Relaxed surfaces of Y2MgNiO6 (P21/m)

Miller indices refer to the conventional cell with roughly a = 5.5 Å, b = 7.4 Å, c = 5.2 Å, beta = 90.2°. A slab's termination, or an adsorbate's site, needn't be the most stable one. Unless it was free, the lattice is the bulk crystal's, which may come from another functional.

A (121) slab (6 Mg, 6 Ni, 36 O and 12 Y atoms), relaxed in r2SCAN+U:
60
Lattice="7.5945 0 0 -0.4042 10.6383 0 0 0 22.8821" pbc="T T F"
O 3.739 4.342 7.744
O -0.113 5.855 7.808
O 7.527 0.801 7.868
O 3.898 9.418 7.99
O 2.044 7.656 8.305
Y 1.937 5.321 8.54
Y 5.613 5.164 8.613
Mg 3.894 2.614 8.671
O 6.029 2.852 8.805
Mg 0.078 7.543 8.821
O 2.028 1.84 8.91
Ni 0.199 2.22 8.873
Ni 3.73 7.878 8.956
Y 5.749 10.147 9.04
Y 2.002 10.276 8.962
O 5.608 7.725 9.189
O 0.184 9.31 9.7
O 3.566 6.224 9.81
O 4.495 0.73 9.918
O 0.755 3.894 9.915
O 7.52 1.344 10.404
O 3.167 8.852 10.385
O 3.766 3.343 10.462
O 0.506 6.542 10.516
O 6.003 5.009 10.854
Y 5.763 2.633 11.115
Y 1.935 2.519 11.327
Ni 0.197 4.97 11.447
Mg 3.993 4.969 11.448
O 5.585 9.719 11.434
Mg -0.002 10.288 11.445
Ni 3.792 10.288 11.445
O 2.405 0.218 11.46
Y 6.05 7.416 11.566
Y 2.224 7.309 11.779
O 1.985 4.93 12.039
O -0.112 3.397 12.378
O 4.22 6.596 12.433
O 4.823 1.085 12.507
O 0.463 8.593 12.487
O 7.233 6.044 12.98
O 3.492 9.209 12.973
O 4.428 3.713 13.082
O 0.215 0.631 13.189
O 2.383 2.217 13.707
Ni 4.262 2.06 13.938
Y 5.588 10.302 13.927
Y 1.839 10.432 13.856
Ni 0.191 7.719 14.02
O 5.957 8.097 13.985
Mg 0.319 2.394 14.073
O 1.957 7.09 14.089
Mg 4.093 7.321 14.226
Y 2.372 4.774 14.281
Y 6.055 4.614 14.356
O 5.948 2.279 14.588
O 4.095 0.52 14.903
O 0.453 9.142 15.02
O 0.507 4.079 15.09
O 4.25 5.591 15.148

A (121) slab with H added as an adsorbate (1 H, 6 Mg, 6 Ni, 36 O and 12 Y atoms, net moment 5 μB), relaxed in r2SCAN+U with the first 20 atoms held:
61
Lattice="7.5945 0 0 -0.4042 10.6383 0 0 0 22.8821" pbc="T T F"
O 7.31 0.925 6.418
O -0.109 5.94 6.467
O 3.746 4.441 6.563
O 4.007 9.361 6.693
O 2.072 7.66 7.046
Y 1.798 5.372 7.303
O 2.081 1.727 7.41
Y 5.769 5.162 7.437
Ni 0.229 2.254 7.477
Mg 3.894 2.577 7.485
O 5.983 2.886 7.494
Mg 0.09 7.627 7.508
Ni 3.83 7.774 7.598
Y 2.153 10.199 7.726
Y 5.75 10.119 7.844
O 5.689 7.699 7.972
O 0.201 9.422 8.269
O 0.752 3.774 8.44
O 3.693 6.05 8.36
O 4.496 0.707 8.646
O 7.528 1.308 9.194
O 0.525 6.526 9.18
O 3.241 8.783 9.152
O 3.763 3.272 9.286
O 5.99 4.985 9.66
Y 5.837 2.56 9.835
Y 1.862 2.483 10.027
O 2.403 0.227 10.166
Ni 0.197 4.971 10.185
Mg 3.99 4.967 10.181
O 5.589 9.709 10.212
Mg -0.004 10.289 10.18
Ni 3.792 10.285 10.194
Y 6.115 7.451 10.357
Y 2.141 7.375 10.552
O 1.996 4.954 10.714
O 4.216 6.658 11.088
O 4.75 1.144 11.239
O 7.459 3.426 11.2
O 0.47 8.657 11.2
O 3.49 9.226 11.745
O 7.247 6.162 11.927
O 4.294 3.881 12.016
O 0.188 0.552 12.058
O 2.303 2.235 12.417
Y 1.817 10.465 12.526
Y 5.466 10.365 12.646
Ni 4.166 2.156 12.783
Mg 0.298 2.318 12.866
Y 2.216 4.771 12.93
O 1.988 7.043 12.903
Mg 4.085 7.365 12.878
Ni 0.167 7.676 12.904
O 5.915 8.187 12.948
Y 6.187 4.57 13.063
O 5.917 2.288 13.349
O 3.994 0.564 13.682
O 4.236 5.499 13.811
O 0.498 4.006 13.914
O 0.657 9.137 14.028
H 1.129 8.753 14.774

A (121) slab with H added as an adsorbate (1 H, 6 Mg, 6 Ni, 36 O and 12 Y atoms, net moment 5 μB), relaxed in r2SCAN+U with the first 20 atoms held:
61
Lattice="7.5945 0 0 -0.4042 10.6383 0 0 0 22.8821" pbc="T T F"
O 7.31 0.925 6.418
O -0.109 5.94 6.467
O 3.746 4.441 6.563
O 4.007 9.361 6.693
O 2.072 7.66 7.046
Y 1.798 5.372 7.303
O 2.081 1.727 7.41
Y 5.769 5.162 7.437
Ni 0.229 2.254 7.477
Mg 3.894 2.577 7.485
O 5.983 2.886 7.494
Mg 0.09 7.627 7.508
Ni 3.83 7.774 7.598
Y 2.153 10.199 7.726
Y 5.75 10.119 7.844
O 5.689 7.699 7.972
O 0.201 9.422 8.269
O 0.752 3.774 8.44
O 3.693 6.05 8.36
O 4.496 0.707 8.646
O 7.531 1.316 9.209
O 0.512 6.534 9.2
O 3.237 8.845 9.208
O 3.762 3.275 9.3
O 5.984 4.991 9.673
Y 5.82 2.547 9.833
Y 1.858 2.505 10.019
Mg 0.007 10.297 10.147
O 2.402 0.262 10.2
Ni 0.188 4.977 10.195
Mg 3.985 4.984 10.177
O 5.591 9.717 10.237
Ni 3.788 10.309 10.211
Y 6.112 7.454 10.316
Y 2.156 7.405 10.518
O 1.991 4.962 10.727
O 4.221 6.674 11.103
O 7.437 3.434 11.217
O 0.486 8.691 11.201
O 4.743 1.142 11.267
O 3.512 9.278 11.81
O 7.247 6.204 11.943
O 0.198 0.573 12.091
O 4.268 3.937 12.076
O 2.308 2.237 12.453
Y 1.798 10.469 12.491
Y 5.485 10.378 12.586
Ni 4.158 2.236 12.801
Mg 0.292 2.365 12.879
Y 2.206 4.847 12.939
O 2.002 7.097 12.889
Mg 4.087 7.426 12.879
Ni 0.172 7.717 12.911
O 5.922 8.241 13.002
Y 6.19 4.621 13.08
O 5.896 2.338 13.402
O 4.243 5.57 13.838
O 3.984 0.555 13.866
O 0.504 4.051 13.925
O 0.684 9.054 13.977
H 4.075 0.835 14.781

A (121) slab with H added as an adsorbate (1 H, 6 Mg, 6 Ni, 36 O and 12 Y atoms, net moment 5 μB), relaxed in r2SCAN+U with the first 20 atoms held:
61
Lattice="7.5945 0 0 -0.4042 10.6383 0 0 0 22.8821" pbc="T T F"
O 7.31 0.925 6.418
O -0.109 5.94 6.467
O 3.746 4.441 6.563
O 4.007 9.361 6.693
O 2.072 7.66 7.046
Y 1.798 5.372 7.303
O 2.081 1.727 7.41
Y 5.769 5.162 7.437
Ni 0.229 2.254 7.477
Mg 3.894 2.577 7.485
O 5.983 2.886 7.494
Mg 0.09 7.627 7.508
Ni 3.83 7.774 7.598
Y 2.153 10.199 7.726
Y 5.75 10.119 7.844
O 5.689 7.699 7.972
O 0.201 9.422 8.269
O 0.752 3.774 8.44
O 3.693 6.05 8.36
O 4.496 0.707 8.646
O 7.525 1.309 9.205
O 0.532 6.524 9.178
O 3.255 8.778 9.163
O 3.756 3.285 9.261
O 5.992 5.001 9.654
Y 5.825 2.576 9.834
Y 1.869 2.492 10.015
O 2.404 0.23 10.174
Ni 0.197 4.976 10.186
Mg 4 4.953 10.198
O 5.592 9.715 10.219
Mg 0.001 10.292 10.182
Ni 3.794 10.285 10.194
Y 6.106 7.453 10.347
Y 2.152 7.365 10.548
O 1.999 4.955 10.727
O 4.751 1.153 11.233
O 7.452 3.427 11.183
O 4.231 6.616 11.175
O 0.467 8.641 11.172
O 3.501 9.228 11.758
O 7.223 6.196 11.914
O 4.328 3.868 12
O 0.207 0.547 12.112
O 2.319 2.255 12.4
Y 1.84 10.485 12.527
Ni 4.189 2.162 12.746
Y 5.461 10.399 12.651
Mg 0.308 2.357 12.852
Y 2.3 4.781 12.92
O 2.007 7.045 12.884
Mg 4.08 7.477 12.897
Ni 0.177 7.694 12.897
Y 6.16 4.609 13.033
O 5.929 8.252 12.988
O 5.927 2.32 13.353
O 4.004 0.584 13.687
O 0.523 4.068 13.846
O 0.72 9.009 13.961
O 4.303 5.739 14.063
H 4.271 5.928 15.005

A (121) slab with H added as an adsorbate (1 H, 6 Mg, 6 Ni, 36 O and 12 Y atoms, net moment 5 μB), relaxed in r2SCAN+U with the first 20 atoms held:
61
Lattice="7.5945 0 0 -0.4042 10.6383 0 0 0 22.8821" pbc="T T F"
O 7.31 0.925 6.418
O -0.109 5.94 6.467
O 3.746 4.441 6.563
O 4.007 9.361 6.693
O 2.072 7.66 7.046
Y 1.798 5.372 7.303
O 2.081 1.727 7.41
Y 5.769 5.162 7.437
Ni 0.229 2.254 7.477
Mg 3.894 2.577 7.485
O 5.983 2.886 7.494
Mg 0.09 7.627 7.508
Ni 3.83 7.774 7.598
Y 2.153 10.199 7.726
Y 5.75 10.119 7.844
O 5.689 7.699 7.972
O 0.201 9.422 8.269
O 0.752 3.774 8.44
O 3.693 6.05 8.36
O 4.496 0.707 8.646
O 7.522 1.32 9.219
O 3.751 3.291 9.231
O 0.534 6.528 9.19
O 3.249 8.779 9.157
O 6.002 5.001 9.658
Y 5.814 2.592 9.854
Y 1.874 2.505 10.016
Mg 3.995 4.97 10.135
O 2.4 0.236 10.187
Ni 0.208 4.986 10.209
O 5.587 9.703 10.217
Mg -0.003 10.291 10.183
Ni 3.791 10.282 10.193
Y 6.107 7.443 10.368
Y 2.162 7.372 10.566
O 2.017 4.961 10.715
O 4.758 1.125 11.231
O -0.107 3.436 11.212
O 4.229 6.602 11.171
O 0.456 8.635 11.18
O 3.486 9.218 11.744
O 4.349 3.77 11.846
O 7.217 6.153 11.945
O 0.185 0.525 12.13
O 2.298 2.266 12.455
Y 1.827 10.462 12.54
Y 5.444 10.336 12.644
Ni 4.188 2.132 12.747
Mg 0.253 2.342 12.813
Y 2.466 4.787 12.9
O 1.99 7.027 12.875
Ni 0.17 7.664 12.9
Y 5.954 4.656 13.019
Mg 4.094 7.357 12.986
O 5.92 8.208 12.971
O 5.912 2.364 13.388
O 4.008 0.564 13.689
O 4.231 5.586 13.894
O 0.525 4.032 14.012
O 0.71 8.987 13.963
H 0.519 3.893 14.963

A (121) slab (6 Mg, 6 Ni, 36 O and 12 Y atoms, net moment 6 μB), relaxed in r2SCAN+U with the first 20 atoms held:
60
Lattice="7.5945 0 0 -0.4042 10.6383 0 0 0 22.8821" pbc="T T F"
O 7.31 0.925 6.418
O -0.109 5.94 6.467
O 3.746 4.441 6.563
O 4.007 9.361 6.693
O 2.072 7.66 7.046
Y 1.798 5.372 7.303
O 2.081 1.727 7.41
Y 5.769 5.162 7.437
Ni 0.229 2.254 7.477
Mg 3.894 2.577 7.485
O 5.983 2.886 7.494
Mg 0.09 7.627 7.508
Ni 3.83 7.774 7.598
Y 2.153 10.199 7.726
Y 5.75 10.119 7.844
O 5.689 7.699 7.972
O 0.201 9.422 8.269
O 0.752 3.774 8.44
O 3.693 6.05 8.36
O 4.496 0.707 8.646
O 3.247 8.786 9.15
O 7.532 1.307 9.204
O 0.527 6.518 9.175
O 3.766 3.278 9.283
O 5.992 4.984 9.658
Y 5.838 2.567 9.832
Y 1.87 2.487 10.025
O 2.401 0.225 10.173
Ni 0.197 4.969 10.188
Mg 3.995 4.969 10.188
O 5.589 9.715 10.213
Mg -0.004 10.288 10.188
Ni 3.793 10.287 10.193
Y 6.119 7.451 10.349
Y 2.149 7.37 10.539
O 1.997 4.953 10.718
O 4.223 6.661 11.093
O 4.746 1.156 11.236
O 7.461 3.419 11.202
O 0.459 8.633 11.173
O 3.496 9.227 11.746
O 7.24 6.164 11.929
O 4.297 3.894 12.019
O 0.194 0.519 12.114
O 2.304 2.24 12.404
Y 1.834 10.461 12.532
Y 5.438 10.375 12.651
Ni 4.165 2.166 12.777
Mg 0.304 2.314 12.872
Y 2.22 4.778 12.939
O 2.003 7.049 12.88
Mg 4.087 7.378 12.884
Ni 0.169 7.682 12.898
O 5.915 8.211 12.967
Y 6.189 4.575 13.074
O 5.917 2.287 13.34
O 3.988 0.583 13.684
O 4.241 5.509 13.813
O 0.503 4.002 13.91
O 0.689 9.007 13.958
